Relaxed point defects in CaLaMgTaO6 (P21)

Each is one defect in a periodic cell, named by the atoms that it adds and removes. Nearby atoms may have rearranged, and its site needn't be the most stable one. Unless it was free, the lattice is the bulk crystal's, which may come from another functional.

Ta in place of one O atom (Ca8La8Mg8O47Ta9, charge +3), loosely relaxed in r2SCAN+rVV10:
80
Lattice="-11.0563 0 0.0076 -5.5159 5.6171 -7.8671 -5.5159 -5.6171 -7.8671" pbc="T T T"
Ta -20.71 0.004 -13.874
Ta -15.245 0.029 -13.859
O -11.254 1.187 -13.532
O -16.758 1.119 -13.448
La -17.965 -0.229 -11.869
O -14.657 0.038 -11.933
O -9.326 0.041 -11.926
La -9.742 2.642 -11.864
O -18.382 -2.653 -11.789
La -12.332 -0.185 -11.795
La -15.155 2.642 -11.754
O -12.873 -2.669 -11.729
O -16.372 -1.592 -10.262
O -16.751 1.147 -10.291
O -11.197 1.237 -10.257
O -10.859 -1.644 -10.187
O -10.794 3.955 -10.152
Ta -6.893 -2.679 -9.832
Mg -15.148 -0.021 -9.815
Mg -9.688 -0.009 -9.765
Ta -6.953 2.553 -9.832
O -16.365 3.844 -9.835
Ta -12.422 -2.806 -9.714
Ta -12.346 2.78 -9.749
O -7.988 -1.075 -9.609
O -13.925 1.604 -9.596
O -13.991 -3.979 -9.5
O -8.512 -3.809 -9.526
O -13.481 4.386 -9.465
O -13.533 -1.217 -9.448
O -7.865 4.477 -9.404
O -8.51 1.62 -9.348
Ca -12.453 -5.372 -7.893
O -11.921 -2.993 -7.877
O -6.454 -2.618 -7.913
Ca -15.119 -2.526 -7.904
Ca -9.682 -2.51 -7.888
O -11.967 2.571 -7.877
Ca -14.757 2.918 -7.882
Ta -6.406 4.138 -7.911
O -15.801 5.353 -7.887
O -10.105 5.489 -7.854
Ca -7.268 -4.693 -7.81
O -10.207 -0.197 -7.796
O -15.648 -0.129 -7.825
Ca -6.912 -0.029 -7.789
Ca -12.51 0.179 -7.82
Ca -9.658 3.018 -7.825
O -7.89 4.404 -6.597
O -14.112 -4.04 -6.313
O -13.617 4.475 -6.275
O -8.612 -3.938 -6.2
O -13.642 -1.193 -6.212
O -14.054 1.587 -6.178
O -8.118 -1.126 -6.136
O -8.623 1.609 -6.133
Ta -15.167 -0.01 -5.967
Mg -12.438 -2.805 -5.947
Mg -6.907 -2.71 -5.875
Ta -9.72 -0.025 -5.948
Mg -12.393 2.764 -5.915
O -5.377 3.975 -5.776
Mg -6.951 2.585 -5.734
O -10.727 3.997 -5.594
O -10.838 -1.623 -5.468
O -5.306 -1.552 -5.5
O -11.255 1.139 -5.457
O -5.695 1.122 -5.472
O -12.892 -2.696 -3.902
O -7.288 -2.711 -3.878
La -6.9 -0.214 -3.866
O -9.315 -0.007 -3.895
O -3.657 0.087 -3.943
La -9.712 2.545 -3.883
La -4.201 2.584 -3.937
La -12.389 -0.234 -3.828
O -5.75 1.233 -2.348
O -11.318 1.29 -2.234
Mg -9.652 -0.02 -1.891
Mg -4.115 0.009 -1.926

Ta in place of one O atom (Ca8La8Mg8O47Ta9, charge +5), loosely relaxed in r2SCAN+rVV10:
80
Lattice="-11.0563 0 0.0076 -5.5159 5.6171 -7.8671 -5.5159 -5.6171 -7.8671" pbc="T T T"
Ta -20.67 0.064 -13.895
Ta -15.3 0.063 -13.781
O -16.261 -1.6 -13.458
O -11.263 1.141 -13.494
O -16.814 1.127 -13.39
O -9.393 -0.079 -11.959
La -18.004 -0.313 -11.865
O -14.694 0.069 -11.886
La -9.789 2.64 -11.85
O -18.385 -2.7 -11.812
La -12.361 -0.166 -11.756
La -15.091 2.71 -11.771
O -12.819 -2.642 -11.749
O -16.382 -1.614 -10.258
O -16.8 1.113 -10.172
O -11.191 1.235 -10.244
O -10.844 -1.675 -10.144
O -10.765 3.948 -10.089
Ta -17.976 2.528 -9.918
Ta -17.935 -2.735 -9.837
Mg -15.134 -0.033 -9.809
Mg -9.684 -0.027 -9.785
Ta -12.433 -2.809 -9.717
O -7.982 -1.107 -9.663
Ta -12.342 2.777 -9.736
O -16.409 3.834 -9.702
O -8.534 -3.844 -9.598
O -13.929 1.615 -9.614
O -14.015 -3.964 -9.539
O -13.522 -1.21 -9.466
O -8.504 1.644 -9.457
O -13.5 4.377 -9.486
O -7.781 4.376 -9.137
Ca -12.401 -5.401 -7.945
O -11.952 -3.018 -7.877
O -6.508 -2.676 -7.922
Ca -15.14 -2.552 -7.916
Ca -9.744 -2.479 -7.935
Ca -6.882 -0.124 -7.851
O -11.982 2.589 -7.868
Ca -14.703 2.915 -7.856
O -15.807 5.505 -7.895
Ca -7.567 -4.648 -7.771
O -15.63 -0.157 -7.833
O -10.164 -0.184 -7.815
Ca -12.486 0.166 -7.821
Ca -9.646 3.033 -7.833
Ta -6.327 4.286 -7.802
O -9.999 5.574 -7.819
O -7.819 4.512 -6.503
O -13.61 4.496 -6.297
O -14.11 -3.999 -6.246
O -13.612 -1.18 -6.182
O -14.037 1.566 -6.157
O -8.683 -3.859 -6.092
O -8.077 -1.1 -6.125
O -8.639 1.651 -6.142
O -5.335 3.827 -6.092
Mg -12.421 -2.791 -5.958
Ta -15.166 -0.026 -5.978
Ta -9.685 -0.02 -5.969
Mg -6.893 -2.723 -5.881
Mg -12.383 2.758 -5.924
Mg -6.97 2.556 -5.739
O -10.831 -1.603 -5.487
O -5.285 -1.585 -5.533
O -5.692 1.113 -5.502
O -11.231 1.152 -5.492
O -7.228 -2.703 -3.878
La -6.891 -0.215 -3.883
La -12.4 -0.134 -3.942
O -9.312 -0.033 -3.907
O -3.681 0.048 -3.929
La -9.688 2.544 -3.889
La -4.214 2.57 -3.934
O -12.875 -2.666 -3.85
O -5.776 1.21 -2.333
O -11.313 1.267 -2.302
Mg -9.651 -0.003 -1.909
Mg -4.166 0.021 -1.937

Ta in place of one O atom (Ca8La8Mg8O47Ta9, charge +7), loosely relaxed in r2SCAN+rVV10:
80
Lattice="-11.0563 0 0.0076 -5.5159 5.6171 -7.8671 -5.5159 -5.6171 -7.8671" pbc="T T T"
O -19.04 -1.048 -14.129
O -11.424 0.681 -14.149
Ta -15.291 0.047 -13.854
Ta -20.525 0.111 -13.904
O -16.8 1.15 -13.473
O -14.708 0.07 -11.962
O -9.412 0.221 -12.007
La -15.035 2.672 -11.951
O -12.596 2.739 -11.859
O -18.358 -2.59 -11.827
O -12.855 -2.619 -11.755
La -17.91 -0.201 -11.837
La -12.334 -0.167 -11.767
O -16.381 -1.508 -10.253
O -10.829 -1.631 -10.192
O -11.221 1.209 -10.154
O -16.701 1.393 -10.249
O -10.814 3.952 -10.039
Ta -17.932 -2.649 -9.872
Mg -15.135 0.043 -9.85
Mg -9.67 0.025 -9.81
Ta -12.387 2.744 -9.788
Ta -6.949 2.651 -9.779
O -8.577 -3.785 -9.732
Ta -12.437 -2.752 -9.738
O -7.939 -0.969 -9.697
O -14.009 1.678 -9.748
O -14.027 -3.876 -9.495
O -13.512 -1.139 -9.523
O -8.556 1.829 -9.477
O -6.946 4.56 -9.238
Ca -12.351 -5.413 -8.064
Ca -7.68 -4.717 -8.017
O -6.613 -2.657 -7.968
Ca -15.189 -2.457 -7.974
Ca -9.71 -2.414 -7.973
O -15.544 5.031 -7.985
O -11.906 -2.973 -7.92
Ca -12.408 0.123 -7.858
O -12.18 2.582 -7.883
O -9.905 5.516 -7.921
O -10.08 -0.115 -7.835
Ca -6.877 -0.083 -7.759
O -15.578 -0.018 -7.848
O -6.257 2.513 -7.795
Ca -14.719 2.713 -7.812
Ca -9.851 2.886 -7.709
Ta -6.21 4.405 -7.316
O -7.929 4.514 -6.454
O -14.156 -3.891 -6.324
O -8.672 -3.881 -6.203
O -13.57 -1.148 -6.201
O -8.613 1.615 -6.125
Mg -12.406 -2.764 -6.012
Mg -6.895 -2.796 -6.004
O -8.099 -1.141 -6.049
Ta -15.161 -0.065 -5.98
Ta -9.702 -0.017 -5.957
O -14.052 1.559 -5.98
Mg -12.421 2.805 -5.91
O -5.229 -1.704 -5.71
Mg -6.947 2.418 -5.693
O -5.259 3.816 -5.744
O -10.752 4.015 -5.674
O -11.223 1.213 -5.581
O -10.849 -1.583 -5.542
O -5.687 1.008 -5.428
La -12.411 -0.039 -4.004
La -4.199 -2.795 -3.933
La -6.96 -0.286 -3.912
O -3.72 -0.169 -3.907
O -9.417 -0.015 -3.894
La -4.216 2.535 -3.924
La -9.693 2.626 -3.913
O -12.807 -2.54 -3.741
O -5.864 1.211 -2.37
O -11.292 1.359 -2.284
Mg -4.321 0.071 -2.018
Mg -9.591 0.148 -1.91
O -8.013 -1.234 -1.812

Ta in place of one O atom (Ca8La8Mg8O47Ta9, charge -1), loosely relaxed in r2SCAN+rVV10:
80
Lattice="-11.0563 0 0.0076 -5.5159 5.6171 -7.8671 -5.5159 -5.6171 -7.8671" pbc="T T T"
O -13.463 -1.001 -14.236
Ta -20.87 -0.129 -14.096
Ta -15.167 -0.013 -13.83
O -16.305 -1.595 -13.449
O -16.748 1.123 -13.418
O -11.314 1.191 -13.425
O -9.386 -0.078 -11.951
La -18.072 -0.103 -11.884
O -14.677 0.048 -11.881
La -9.632 2.443 -11.892
O -18.446 -2.551 -11.812
La -12.316 -0.254 -11.842
O -12.864 -2.779 -11.744
La -15.256 2.579 -11.71
O -11.245 1.204 -10.284
O -10.842 -1.685 -10.166
O -16.391 -1.582 -10.24
O -16.757 1.132 -10.159
O -10.761 3.925 -10.196
Ta -6.92 -2.673 -9.858
O -16.292 3.951 -9.882
Mg -15.134 -0.059 -9.803
Mg -9.695 -0.003 -9.8
Ta -12.313 2.783 -9.768
Ta -12.417 -2.836 -9.723
O -8.005 -1.05 -9.593
O -13.895 1.579 -9.613
O -8.603 1.696 -9.602
Ta -6.877 2.641 -9.62
O -13.977 -3.988 -9.525
O -8.528 -3.804 -9.547
O -13.488 -1.225 -9.493
O -13.44 4.405 -9.421
O -16 -5.069 -7.984
O -11.902 -3.008 -7.882
O -6.537 -2.618 -7.926
Ca -9.665 -2.494 -7.886
Ca -6.789 -0.04 -7.866
O -11.922 2.547 -7.895
Ca -14.732 2.806 -7.89
Ca -9.488 3.066 -7.87
O -10.09 5.489 -7.853
Ca -12.434 -5.388 -7.794
Ca -7.339 -4.762 -7.778
Ca -15.227 -2.809 -7.832
O -15.549 -0.225 -7.808
O -10.207 -0.184 -7.812
Ca -12.516 0.175 -7.817
Ta -6.154 4.17 -7.778
O -13.674 4.421 -6.363
O -14.043 -4.099 -6.255
O -8.687 -3.841 -6.185
O -8.055 -1.014 -6.163
O -14.037 1.532 -6.165
O -13.567 -1.207 -6.146
O -8.759 1.698 -6.085
Mg -12.417 -2.859 -5.934
Mg -6.943 -2.721 -5.853
Ta -15.141 -0.09 -5.93
Ta -9.721 -0.005 -5.948
Mg -12.401 2.783 -5.925
Mg -6.998 2.529 -5.839
O -5.472 3.885 -5.647
O -10.787 -1.631 -5.509
O -5.267 -1.625 -5.496
O -11.309 1.106 -5.466
O -5.7 1.052 -5.512
La -4.21 2.612 -3.988
O -12.793 -2.761 -3.889
O -7.373 -2.637 -3.863
La -6.896 -0.219 -3.858
O -9.296 0.029 -3.91
O -3.647 0.085 -3.933
La -9.741 2.578 -3.908
La -12.373 -0.337 -3.819
O -11.339 1.373 -2.439
O -5.733 1.203 -2.344
Mg -9.665 0.011 -1.862
Mg -4.095 0.001 -1.936
O -2.223 -1.045 -1.505

Ta in place of one O atom (Ca8La8Mg8O47Ta9, charge -3), loosely relaxed in r2SCAN+rVV10:
80
Lattice="-11.0563 0 0.0076 -5.5159 5.6171 -7.8671 -5.5159 -5.6171 -7.8671" pbc="T T T"
O -15.774 -0.014 -15.658
O -21.038 0.046 -15.617
O -13.59 -1.048 -14.145
O -19.04 -1.167 -14.027
Ta -15.226 0.082 -13.841
Ta -20.455 0.256 -13.656
O -10.776 -1.447 -13.404
O -16.854 1.201 -13.308
O -11.067 1.278 -13.22
Ta -18.648 1.748 -12.21
La -17.603 -0.7 -11.893
La -12.4 -0.162 -11.889
O -12.898 -2.636 -11.828
O -14.887 -0.009 -11.791
La -15.358 2.612 -11.683
O -8.964 0.092 -11.637
La -10.018 2.626 -11.279
O -10.859 -1.552 -10.37
O -17.188 1.183 -10.406
O -11.513 1.031 -10.084
O -16.311 -1.816 -10.03
O -16.475 4.017 -10.046
Ta -12.334 -2.745 -9.841
Ta -12.486 2.856 -9.771
Ta -7.09 2.87 -9.792
Mg -15.193 -0.048 -9.746
Mg -9.626 -0.034 -9.73
O -13.893 -3.964 -9.618
Ta -6.902 -2.93 -9.627
O -14.182 1.709 -9.516
O -8.483 -3.996 -9.376
O -7.964 -1.305 -9.369
O -13.523 -1.219 -9.447
O -13.678 4.418 -9.446
O -8.671 1.696 -9.132
O -11.656 -3.014 -8.079
Ca -15.152 -2.647 -7.968
Ca -12.493 0.368 -8.021
Ca -6.74 -5.561 -7.859
Ca -12.577 -5.4 -7.944
Ca -6.997 0.382 -7.893
O -6.372 2.639 -7.89
O -11.88 2.658 -7.941
O -6.381 -3.135 -7.793
Ca -9.419 -2.583 -7.767
O -10.222 -0.293 -7.837
O -15.798 -0.232 -7.84
Ca -15.173 3.247 -7.834
Ca -9.612 3.157 -7.695
O -13.809 -3.828 -6.508
Mg -12.29 -2.479 -6.367
O -13.524 -0.948 -6.404
O -8.004 -1.078 -6.281
O -14.159 1.689 -6.323
O -8.547 1.618 -6.168
O -8.544 -3.957 -6.067
Ta -15.202 -0.004 -6.01
Ta -9.656 -0.006 -6.038
Mg -12.429 2.713 -6.045
Mg -6.866 2.869 -5.974
Mg -6.84 -2.785 -5.864
O -10.644 3.845 -5.662
O -10.669 -1.65 -5.597
O -11.241 1.115 -5.619
O -5.686 1.215 -5.561
O -5.265 -1.516 -5.428
La -4.136 2.691 -4.082
La -12.391 -0.239 -3.964
La -6.897 -0.132 -3.96
O -9.313 0.057 -3.983
O -3.633 0.185 -4.037
O -7.394 -2.649 -3.885
La -9.682 2.515 -3.925
O -12.805 2.643 -3.825
O -5.655 1.399 -2.587
O -5.625 -1.227 -2.22
O -11.302 1.119 -2.238
Mg -9.687 -0.004 -1.875
Mg -4.207 0.124 -1.923
O -2.68 -1.178 -1.666

Ta in place of one O atom (Ca8La8Mg8O47Ta9, charge +2, atomic moments summing to 0.7 μB), loosely relaxed in r2SCAN+rVV10:
80
Lattice="-11.0563 0 0.0076 -5.5159 5.6171 -7.8671 -5.5159 -5.6171 -7.8671" pbc="T T T"
O -19.119 -1.151 -14.095
Ta -20.728 -0.01 -13.887
Ta -15.217 -0.007 -13.836
O -11.263 1.168 -13.547
O -16.28 -1.607 -13.422
O -16.767 1.119 -13.414
La -17.968 -0.225 -11.856
O -9.337 0.016 -11.922
O -14.674 0.053 -11.891
O -18.39 -2.666 -11.767
O -12.852 -2.694 -11.751
La -12.35 -0.218 -11.83
La -15.176 2.625 -11.778
La -9.711 2.599 -11.836
O -11.241 1.208 -10.267
O -10.849 -1.662 -10.187
O -16.374 -1.604 -10.23
O -16.741 1.135 -10.238
O -10.784 3.938 -10.15
O -16.435 3.963 -10.023
Ta -6.894 -2.709 -9.811
Mg -15.136 -0.025 -9.803
Mg -9.693 -0.016 -9.781
Ta -6.927 2.55 -9.807
Ta -12.35 2.772 -9.751
Ta -12.416 -2.817 -9.724
O -7.987 -1.091 -9.579
O -13.94 1.619 -9.563
O -13.996 -3.97 -9.509
O -8.516 -3.832 -9.513
O -13.515 -1.216 -9.465
O -8.576 1.65 -9.486
O -13.467 4.393 -9.487
O -7.916 4.453 -9.323
Ta -6.371 4.168 -7.986
Ca -12.467 -5.385 -7.861
O -11.929 -3.003 -7.882
O -6.458 -2.672 -7.895
Ca -15.123 -2.548 -7.898
Ca -9.691 -2.495 -7.876
O -11.95 2.584 -7.877
Ca -9.609 3.046 -7.866
O -15.655 5.294 -7.91
O -15.62 -0.172 -7.816
O -10.204 -0.181 -7.809
Ca -6.866 -0.023 -7.812
Ca -12.508 0.19 -7.82
Ca -14.747 2.939 -7.849
O -10.131 5.511 -7.836
Ca -7.373 -4.736 -7.738
O -7.956 4.564 -6.451
O -14.119 -4.043 -6.301
O -8.672 -3.868 -6.166
O -13.616 -1.193 -6.202
O -8.084 -1.076 -6.152
O -14.048 1.578 -6.174
O -8.669 1.665 -6.151
Ta -15.156 -0.03 -5.952
Ta -9.706 0.002 -5.962
Mg -12.426 -2.822 -5.939
Mg -6.908 -2.707 -5.871
Mg -12.386 2.765 -5.903
Mg -6.961 2.613 -5.814
O -5.368 3.96 -5.795
O -10.816 -1.61 -5.493
O -5.288 -1.57 -5.489
O -11.265 1.133 -5.451
O -5.695 1.119 -5.507
La -4.201 2.584 -3.952
O -12.886 -2.717 -3.907
O -7.298 -2.705 -3.879
La -6.881 -0.218 -3.881
O -9.275 0.041 -3.926
O -3.66 0.085 -3.934
La -9.706 2.56 -3.885
La -12.371 -0.26 -3.831
O -5.749 1.225 -2.354
O -11.299 1.288 -2.249
Mg -9.639 -0.02 -1.929
Mg -4.133 0.008 -1.918

Ta in place of one O atom (Ca8La8Mg8O47Ta9, charge +4, atomic moments summing to 0.8 μB), loosely relaxed in r2SCAN+rVV10:
80
Lattice="-11.0563 0 0.0076 -5.5159 5.6171 -7.8671 -5.5159 -5.6171 -7.8671" pbc="T T T"
O -19.103 -1.126 -14.141
Ta -20.666 0.035 -13.865
Ta -15.292 0.056 -13.787
O -11.227 1.159 -13.483
O -16.802 1.124 -13.399
O -14.691 0.047 -11.89
O -9.331 -0.022 -11.923
La -9.771 2.646 -11.867
O -18.381 -2.67 -11.803
La -17.981 -0.284 -11.839
La -12.349 -0.181 -11.786
O -12.846 -2.656 -11.737
La -15.11 2.699 -11.748
O -11.191 1.23 -10.26
O -10.85 -1.661 -10.167
O -16.383 -1.609 -10.244
O -16.793 1.151 -10.187
O -10.766 3.943 -10.112
Ta -6.934 2.577 -9.859
Ta -17.945 -2.72 -9.822
Mg -15.142 -0.027 -9.804
Mg -9.68 -0.013 -9.772
O -16.356 3.853 -9.783
Ta -12.43 -2.804 -9.713
Ta -12.332 2.773 -9.742
O -8.571 -3.802 -9.633
O -7.974 -1.087 -9.614
O -13.922 1.611 -9.596
O -14.014 -3.96 -9.515
O -13.526 -1.211 -9.456
O -13.476 4.38 -9.485
O -8.498 1.649 -9.401
O -7.795 4.489 -9.3
Ca -12.418 -5.387 -7.93
Ca -7.618 -4.746 -7.871
O -11.929 -3.009 -7.876
O -6.521 -2.739 -7.919
Ca -15.16 -2.565 -7.904
Ca -9.712 -2.472 -7.916
O -11.961 2.582 -7.872
Ca -14.72 2.927 -7.869
O -15.739 5.421 -7.89
O -15.649 -0.163 -7.838
O -10.191 -0.186 -7.807
Ca -6.904 -0.051 -7.809
Ca -12.5 0.174 -7.82
Ca -9.624 3.049 -7.818
Ta -6.306 4.232 -7.837
O -10.014 5.567 -7.829
O -7.826 4.431 -6.545
O -14.103 -4.01 -6.266
O -13.625 -1.182 -6.194
O -14.047 1.573 -6.176
O -8.652 -3.909 -6.115
O -8.107 -1.129 -6.145
O -8.627 1.62 -6.14
Ta -15.172 -0.022 -5.985
Ta -9.705 -0.024 -5.96
Mg -12.431 -2.793 -5.949
Mg -6.906 -2.761 -5.899
Mg -12.384 2.761 -5.918
O -5.348 3.929 -5.921
Mg -6.974 2.587 -5.738
O -10.727 4 -5.6
O -10.835 -1.615 -5.474
O -5.302 -1.581 -5.547
O -11.242 1.143 -5.468
O -5.706 1.121 -5.525
O -3.7 0.054 -3.952
O -12.884 -2.659 -3.852
O -7.248 -2.709 -3.88
La -12.412 -0.176 -3.885
La -6.889 -0.225 -3.899
O -9.301 -0.025 -3.908
La -9.7 2.543 -3.882
La -4.21 2.577 -3.945
O -5.789 1.207 -2.342
O -11.318 1.273 -2.283
Mg -4.165 0.008 -1.959
Mg -9.636 -0.01 -1.911

Ta in place of one O atom (Ca8La8Mg8O47Ta9, charge +6, atomic moments summing to 0.8 μB), loosely relaxed in r2SCAN+rVV10:
80
Lattice="-11.0563 0 0.0076 -5.5159 5.6171 -7.8671 -5.5159 -5.6171 -7.8671" pbc="T T T"
O -19.057 -1.069 -14.115
O -11.416 0.762 -14.08
Ta -15.266 0.037 -13.864
Ta -20.569 0.083 -13.881
O -16.791 1.135 -13.499
O -14.691 0.066 -11.967
O -9.367 0.238 -11.978
La -17.915 -0.168 -11.853
La -15.047 2.65 -11.949
O -18.358 -2.576 -11.826
La -12.315 -0.18 -11.805
O -12.615 2.756 -11.849
La -9.71 2.797 -11.808
O -12.859 -2.64 -11.746
O -16.38 -1.499 -10.267
O -16.677 1.419 -10.302
O -10.827 -1.63 -10.192
O -11.234 1.203 -10.164
O -10.81 3.949 -10.053
Ta -17.937 -2.635 -9.874
Mg -15.137 0.049 -9.856
Mg -9.669 0.032 -9.809
Ta -12.385 2.748 -9.784
Ta -6.963 2.655 -9.773
O -8.573 -3.77 -9.736
Ta -12.433 -2.754 -9.736
O -7.933 -0.954 -9.687
O -14.008 1.683 -9.729
O -14.023 -3.881 -9.485
O -13.515 -1.145 -9.516
O -8.589 1.846 -9.488
Ca -12.37 -5.405 -8.028
Ca -7.625 -4.713 -8.019
O -6.597 -2.632 -7.969
Ca -15.188 -2.47 -7.959
Ca -9.699 -2.432 -7.967
O -15.548 5.012 -7.987
O -11.905 -2.97 -7.914
Ca -12.414 0.126 -7.86
O -12.16 2.58 -7.881
O -9.908 5.505 -7.924
O -10.088 -0.123 -7.831
Ca -6.875 -0.065 -7.75
O -15.576 -0.021 -7.847
O -6.278 2.454 -7.84
Ca -14.741 2.713 -7.808
Ca -9.833 2.895 -7.708
Ta -6.236 4.396 -7.356
O -7.942 4.477 -6.439
O -14.166 -3.922 -6.335
O -8.674 -3.881 -6.21
O -13.574 -1.154 -6.207
O -8.099 -1.145 -6.051
O -8.604 1.601 -6.117
Mg -12.419 -2.78 -5.999
Mg -6.885 -2.811 -5.999
Ta -15.159 -0.063 -5.975
Ta -9.704 -0.023 -5.953
O -14.047 1.56 -5.99
Mg -12.419 2.808 -5.908
O -5.237 -1.687 -5.7
Mg -6.936 2.444 -5.706
O -5.279 3.908 -5.663
O -10.746 4.011 -5.674
O -11.22 1.208 -5.563
O -10.854 -1.588 -5.538
O -5.68 1.024 -5.429
La -12.411 -0.069 -3.983
La -6.954 -0.277 -3.908
O -3.713 -0.16 -3.911
O -9.414 -0.03 -3.886
La -4.211 2.548 -3.934
La -9.691 2.622 -3.916
O -12.824 -2.599 -3.784
O -5.853 1.212 -2.363
O -11.284 1.374 -2.285
Mg -4.302 0.069 -2.014
Mg -9.591 0.146 -1.901
O -7.996 -1.221 -1.799
O -1.495 -1.054 -1.482

Ta in place of one O atom (Ca8La8Mg8O47Ta9, charge -2, atomic moments summing to 0.8 μB), loosely relaxed in r2SCAN+rVV10:
80
Lattice="-11.0563 0 0.0076 -5.5159 5.6171 -7.8671 -5.5159 -5.6171 -7.8671" pbc="T T T"
O -15.779 -0.027 -15.657
O -21.064 0.025 -15.616
O -13.593 -1.045 -14.143
O -19.047 -1.151 -14.016
Ta -15.218 0.074 -13.842
Ta -20.498 0.219 -13.673
O -10.786 -1.453 -13.394
O -16.855 1.204 -13.294
O -11.06 1.29 -13.211
Ta -18.647 1.718 -12.203
La -17.586 -0.721 -11.858
La -12.394 -0.158 -11.873
O -12.893 -2.642 -11.821
O -14.88 0.001 -11.793
O -8.951 0.079 -11.65
La -15.363 2.617 -11.706
La -9.94 2.707 -11.386
O -10.864 -1.545 -10.356
O -17.175 1.177 -10.404
O -11.436 1.122 -10.121
O -16.302 -1.823 -10.026
O -16.463 4.007 -10.046
Ta -12.342 -2.744 -9.833
Ta -12.525 2.861 -9.762
Ta -7.067 2.856 -9.784
Mg -15.185 -0.05 -9.748
Mg -9.611 -0.012 -9.745
O -13.907 -3.951 -9.602
Ta -6.9 -2.936 -9.624
O -13.504 -1.194 -9.46
O -14.165 1.711 -9.515
O -8.479 -4.008 -9.376
O -7.956 -1.308 -9.379
O -13.663 4.428 -9.42
O -8.644 1.699 -9.145
O -11.673 -3.008 -8.065
Ca -15.157 -2.638 -7.952
Ca -12.459 0.356 -8.016
Ca -6.767 -5.563 -7.88
Ca -12.58 -5.371 -7.915
Ca -7.004 0.371 -7.889
O -6.375 2.646 -7.891
O -11.91 2.653 -7.936
O -6.383 -3.141 -7.793
Ca -9.433 -2.577 -7.782
O -10.2 -0.277 -7.848
O -15.801 -0.215 -7.849
Ca -15.188 3.243 -7.823
Ca -9.638 3.136 -7.712
O -13.83 -3.843 -6.482
O -13.53 -0.947 -6.412
Mg -12.31 -2.483 -6.349
O -8.013 -1.085 -6.273
O -14.168 1.698 -6.304
O -8.551 1.62 -6.167
O -8.553 -3.959 -6.073
Ta -15.2 0.012 -6.026
Ta -9.657 -0.006 -6.04
Mg -12.437 2.717 -6.037
Mg -6.876 2.869 -5.971
Mg -6.851 -2.786 -5.869
O -10.655 3.852 -5.656
O -10.693 -1.638 -5.596
O -11.24 1.118 -5.625
O -5.691 1.219 -5.559
O -5.27 -1.514 -5.451
La -4.145 2.687 -4.059
La -12.392 -0.21 -3.963
La -6.893 -0.128 -3.978
O -9.304 0.052 -3.981
O -3.65 0.152 -4.035
O -7.399 -2.638 -3.876
La -9.674 2.503 -3.921
O -12.811 2.638 -3.828
O -5.67 1.372 -2.559
O -5.581 -1.313 -2.231
O -11.301 1.115 -2.241
Mg -9.688 -0.004 -1.872
Mg -4.208 0.112 -1.913
O -2.67 -1.193 -1.699

Ta in place of one Ca atom (Ca7La8Mg8O48Ta9, charge +3), loosely relaxed in r2SCAN+rVV10:
80
Lattice="-11.0563 0 0.0076 -5.5159 5.6171 -7.8671 -5.5159 -5.6171 -7.8671" pbc="T T T"
O -18.896 -0.921 -14.331
Ta -20.771 -0.017 -13.863
Ta -15.247 0.005 -13.837
O -16.326 -1.595 -13.371
O -10.768 -1.589 -13.4
O -11.146 1.202 -13.449
O -16.763 1.193 -13.334
O -14.747 0.094 -11.893
O -9.176 0.097 -11.927
O -18.368 -2.684 -11.763
La -12.399 -0.179 -11.807
La -15.251 2.633 -11.791
La -9.67 2.67 -11.783
O -12.89 -2.698 -11.716
La -17.891 -0.19 -11.736
O -11.273 1.229 -10.251
O -16.361 -1.643 -10.163
O -16.788 1.251 -10.19
O -10.844 -1.635 -10.148
O -16.381 3.974 -10.149
Ta -12.351 -2.788 -9.786
Mg -15.188 0.019 -9.781
Mg -9.64 0.006 -9.783
Ta -6.883 -2.805 -9.726
Ta -12.352 2.782 -9.709
Ta -6.917 2.815 -9.729
O -8.462 -3.978 -9.496
O -7.991 -1.199 -9.479
O -8.487 1.659 -9.539
O -14.017 1.762 -9.529
O -13.509 -1.24 -9.443
O -8.057 4.411 -9.426
O -13.825 -4.133 -9.254
O -13.261 4.639 -9.176
Ca -6.97 -5.376 -7.895
O -11.87 -3.259 -7.899
O -6.373 -2.986 -7.895
Ca -15.134 -2.5 -7.915
Ca -9.552 -2.542 -7.886
O -11.855 2.523 -7.893
O -6.437 2.616 -7.885
Ca -15.217 2.939 -7.878
Ca -9.566 2.99 -7.857
Ta -12.696 -5.234 -7.834
O -10.183 -0.182 -7.832
O -15.681 -0.12 -7.842
Ca -12.481 0.24 -7.786
Ca -6.948 0.228 -7.845
O -15.709 5.363 -7.834
O -10.777 5.508 -7.798
O -13.93 -4.117 -6.537
O -8.181 4.482 -6.352
O -8.587 -4.053 -6.337
O -13.624 -1.176 -6.256
O -8.091 -1.157 -6.238
O -8.571 1.605 -6.212
O -14.091 1.652 -6.221
Mg -6.907 -2.793 -5.962
Ta -15.185 0.001 -5.992
Ta -9.665 -0.015 -5.992
Mg -12.399 2.813 -5.966
Mg -12.401 -2.79 -5.928
Mg -6.926 2.79 -5.947
O -10.834 -1.574 -5.525
O -5.29 -1.569 -5.539
O -11.228 1.157 -5.514
O -5.688 1.179 -5.545
La -6.852 -0.205 -3.979
O -3.689 0.068 -3.985
La -9.772 2.587 -3.962
O -12.88 -2.695 -3.884
La -12.384 -0.196 -3.911
O -9.21 0.059 -3.936
La -4.129 2.543 -3.914
O -7.366 -2.658 -3.841
O -5.714 1.26 -2.435
O -5.311 -1.663 -2.33
O -11.231 1.252 -2.336
Mg -9.688 -0.018 -1.909
Mg -4.188 -0.008 -1.919
